Relaxed structures: Ta4W5

In Ta4W5, every Ta atom was replaced by Al, Ti, Nb or Mo. Each began in the structure of Ta4W5, and the atoms and the lattice relaxed within its symmetry.

Ta4W5 (P-3m1), relaxed in PBEsol (our DFT code):
{"group": "P-3m1", "cell": {"a": 4.522, "c": 8.334}, "sites": [["Ta", "2c", 0, 0, 0.3303], ["Ta", "2d", "1/3", "2/3", 0.1109], ["W", "1a", 0, 0, 0], ["W", "2d", "1/3", "2/3", 0.4504], ["W", "2d", "1/3", "2/3", 0.774]]}

Ta4W5 (P-3m1), relaxed in WC (GPAW):
{"group": "P-3m1", "cell": {"a": 4.533, "c": 8.348}, "sites": [["Ta", "2c", 0, 0, 0.3303], ["Ta", "2d", "1/3", "2/3", 0.1109], ["W", "1a", 0, 0, 0], ["W", "2d", "1/3", "2/3", 0.4504], ["W", "2d", "1/3", "2/3", 0.774]]}

Ta4W5 (P-3m1), relaxed in SCAN (VASP):
{"group": "P-3m1", "cell": {"a": 4.508, "c": 8.324}, "sites": [["Ta", "2c", 0, 0, 0.3296], ["Ta", "2d", "1/3", "2/3", 0.1108], ["W", "1a", 0, 0, 0], ["W", "2d", "1/3", "2/3", 0.4519], ["W", "2d", "1/3", "2/3", 0.7729]]}

Ta4W5 (P-3m1), relaxed in MS-B86bl (VASP):
{"group": "P-3m1", "cell": {"a": 4.531, "c": 8.351}, "sites": [["Ta", "2c", 0, 0, 0.3302], ["Ta", "2d", "1/3", "2/3", 0.1109], ["W", "1a", 0, 0, 0], ["W", "2d", "1/3", "2/3", 0.4504], ["W", "2d", "1/3", "2/3", 0.774]]}

Ta4W5 (P-3m1), relaxed in HSE06 (our DFT code):
{"group": "P-3m1", "cell": {"a": 4.558, "c": 8.331}, "sites": [["Ta", "2c", 0, 0, 0.3288], ["Ta", "2d", "1/3", "2/3", 0.1108], ["W", "1a", 0, 0, 0], ["W", "2d", "1/3", "2/3", 0.4522], ["W", "2d", "1/3", "2/3", 0.7734]]}

Ta4W5 (P-3m1), relaxed in optB88-vdW (CP2K):
{"group": "P-3m1", "cell": {"a": 4.561, "c": 8.408}, "sites": [["Ta", "2c", 0, 0, 0.33], ["Ta", "2d", "1/3", "2/3", 0.1109], ["W", "1a", 0, 0, 0], ["W", "2d", "1/3", "2/3", 0.4507], ["W", "2d", "1/3", "2/3", 0.7739]]}

Al4W5 (P-3m1), unstable to distortion according to a learned potential, relaxed in PBEsol (our DFT code):
{"group": "P-3m1", "cell": {"a": 4.443, "c": 7.996}, "sites": [["Al", "2c", 0, 0, 0.3285], ["Al", "2d", "1/3", "2/3", 0.1225], ["W", "1a", 0, 0, 0], ["W", "2d", "1/3", "2/3", 0.4674], ["W", "2d", "1/3", "2/3", 0.7881]]}

Al4W5 (P-3m1), unstable to distortion according to a learned potential, relaxed in MS-B86bl (VASP):
{"group": "P-3m1", "cell": {"a": 4.456, "c": 8.027}, "sites": [["Al", "2c", 0, 0, 0.3281], ["Al", "2d", "1/3", "2/3", 0.1222], ["W", "1a", 0, 0, 0], ["W", "2d", "1/3", "2/3", 0.4676], ["W", "2d", "1/3", "2/3", 0.7877]]}

Ti4W5 (P-3m1), relaxed in PBEsol (our DFT code):
{"group": "P-3m1", "cell": {"a": 4.486, "c": 8.056}, "sites": [["Ti", "2c", 0, 0, 0.3247], ["Ti", "2d", "1/3", "2/3", 0.1113], ["W", "1a", 0, 0, 0], ["W", "2d", "1/3", "2/3", 0.4538], ["W", "2d", "1/3", "2/3", 0.7757]]}

Ti4W5 (P-3m1), relaxed in MS-B86bl (VASP):
{"group": "P-3m1", "cell": {"a": 4.521, "c": 8.095}, "sites": [["Ti", "2c", 0, 0, 0.3242], ["Ti", "2d", "1/3", "2/3", 0.1114], ["W", "1a", 0, 0, 0], ["W", "2d", "1/3", "2/3", 0.4555], ["W", "2d", "1/3", "2/3", 0.7741]]}

Nb4W5 (P-3m1), relaxed in PBEsol (our DFT code):
{"group": "P-3m1", "cell": {"a": 4.527, "c": 8.313}, "sites": [["Nb", "2c", 0, 0, 0.3314], ["Nb", "2d", "1/3", "2/3", 0.1105], ["W", "1a", 0, 0, 0], ["W", "2d", "1/3", "2/3", 0.4494], ["W", "2d", "1/3", "2/3", 0.7737]]}

Nb4W5 (P-3m1), relaxed in WC (GPAW):
{"group": "P-3m1", "cell": {"a": 4.532, "c": 8.323}, "sites": [["Nb", "2c", 0, 0, 0.3314], ["Nb", "2d", "1/3", "2/3", 0.1105], ["W", "1a", 0, 0, 0], ["W", "2d", "1/3", "2/3", 0.4494], ["W", "2d", "1/3", "2/3", 0.7738]]}

Nb4W5 (P-3m1), relaxed in SCAN (VASP):
{"group": "P-3m1", "cell": {"a": 4.536, "c": 8.352}, "sites": [["Nb", "2c", 0, 0, 0.3308], ["Nb", "2d", "1/3", "2/3", 0.1108], ["W", "1a", 0, 0, 0], ["W", "2d", "1/3", "2/3", 0.4524], ["W", "2d", "1/3", "2/3", 0.7715]]}

Nb4W5 (P-3m1), relaxed in MS-B86bl (VASP):
{"group": "P-3m1", "cell": {"a": 4.541, "c": 8.343}, "sites": [["Nb", "2c", 0, 0, 0.3313], ["Nb", "2d", "1/3", "2/3", 0.1106], ["W", "1a", 0, 0, 0], ["W", "2d", "1/3", "2/3", 0.4496], ["W", "2d", "1/3", "2/3", 0.7735]]}

Nb4W5 (P-3m1), relaxed in HSE06 (our DFT code):
{"group": "P-3m1", "cell": {"a": 4.538, "c": 8.355}, "sites": [["Nb", "2c", 0, 0, 0.3308], ["Nb", "2d", "1/3", "2/3", 0.1104], ["W", "1a", 0, 0, 0], ["W", "2d", "1/3", "2/3", 0.4502], ["W", "2d", "1/3", "2/3", 0.7731]]}

Nb4W5 (P-3m1), relaxed in optB88-vdW (CP2K):
{"group": "P-3m1", "cell": {"a": 4.568, "c": 8.396}, "sites": [["Nb", "2c", 0, 0, 0.3313], ["Nb", "2d", "1/3", "2/3", 0.1105], ["W", "1a", 0, 0, 0], ["W", "2d", "1/3", "2/3", 0.4497], ["W", "2d", "1/3", "2/3", 0.7734]]}

Mo4W5 (P-3m1), relaxed in r2SCAN (our DFT code):
{"group": "P-3m1", "cell": {"a": 4.474, "c": 8.191}, "sites": [["Mo", "2c", 0, 0, 0.3331], ["Mo", "2d", "1/3", "2/3", 0.1108], ["W", "1a", 0, 0, 0], ["W", "2d", "1/3", "2/3", 0.4441], ["W", "2d", "1/3", "2/3", 0.7775]]}

Mo4W5 (P-3m1), relaxed in PBEsol (our DFT code):
{"group": "P-3m1", "cell": {"a": 4.451, "c": 8.142}, "sites": [["Mo", "2c", 0, 0, 0.3331], ["Mo", "2d", "1/3", "2/3", 0.1108], ["W", "1a", 0, 0, 0], ["W", "2d", "1/3", "2/3", 0.444], ["W", "2d", "1/3", "2/3", 0.7776]]}

Mo4W5 (P-3m1), relaxed in MS-B86bl (VASP):
{"group": "P-3m1", "cell": {"a": 4.466, "c": 8.171}, "sites": [["Mo", "2c", 0, 0, 0.3332], ["Mo", "2d", "1/3", "2/3", 0.1109], ["W", "1a", 0, 0, 0], ["W", "2d", "1/3", "2/3", 0.4441], ["W", "2d", "1/3", "2/3", 0.7776]]}

Mo4W5 (P-3m1), held on the lattice of Ta4W5, relaxed in r2SCAN (our DFT code):
{"group": "P-3m1", "cell": {"a": 4.552, "c": 8.366}, "sites": [["Mo", "2c", 0, 0, 0.3328], ["Mo", "2d", "1/3", "2/3", 0.1108], ["W", "1a", 0, 0, 0], ["W", "2d", "1/3", "2/3", 0.4446], ["W", "2d", "1/3", "2/3", 0.7772]]}

Mo4W5 (P-3m1), held on the lattice of Ta4W5, relaxed in PBEsol (our DFT code):
{"group": "P-3m1", "cell": {"a": 4.522, "c": 8.334}, "sites": [["Mo", "2c", 0, 0, 0.3328], ["Mo", "2d", "1/3", "2/3", 0.1108], ["W", "1a", 0, 0, 0], ["W", "2d", "1/3", "2/3", 0.4445], ["W", "2d", "1/3", "2/3", 0.7773]]}

Mo4W5 (P-3m1), held on the lattice of Ta4W5, relaxed in MS-B86bl (VASP):
{"group": "P-3m1", "cell": {"a": 4.531, "c": 8.351}, "sites": [["Mo", "2c", 0, 0, 0.333], ["Mo", "2d", "1/3", "2/3", 0.1109], ["W", "1a", 0, 0, 0], ["W", "2d", "1/3", "2/3", 0.4445], ["W", "2d", "1/3", "2/3", 0.7773]]}
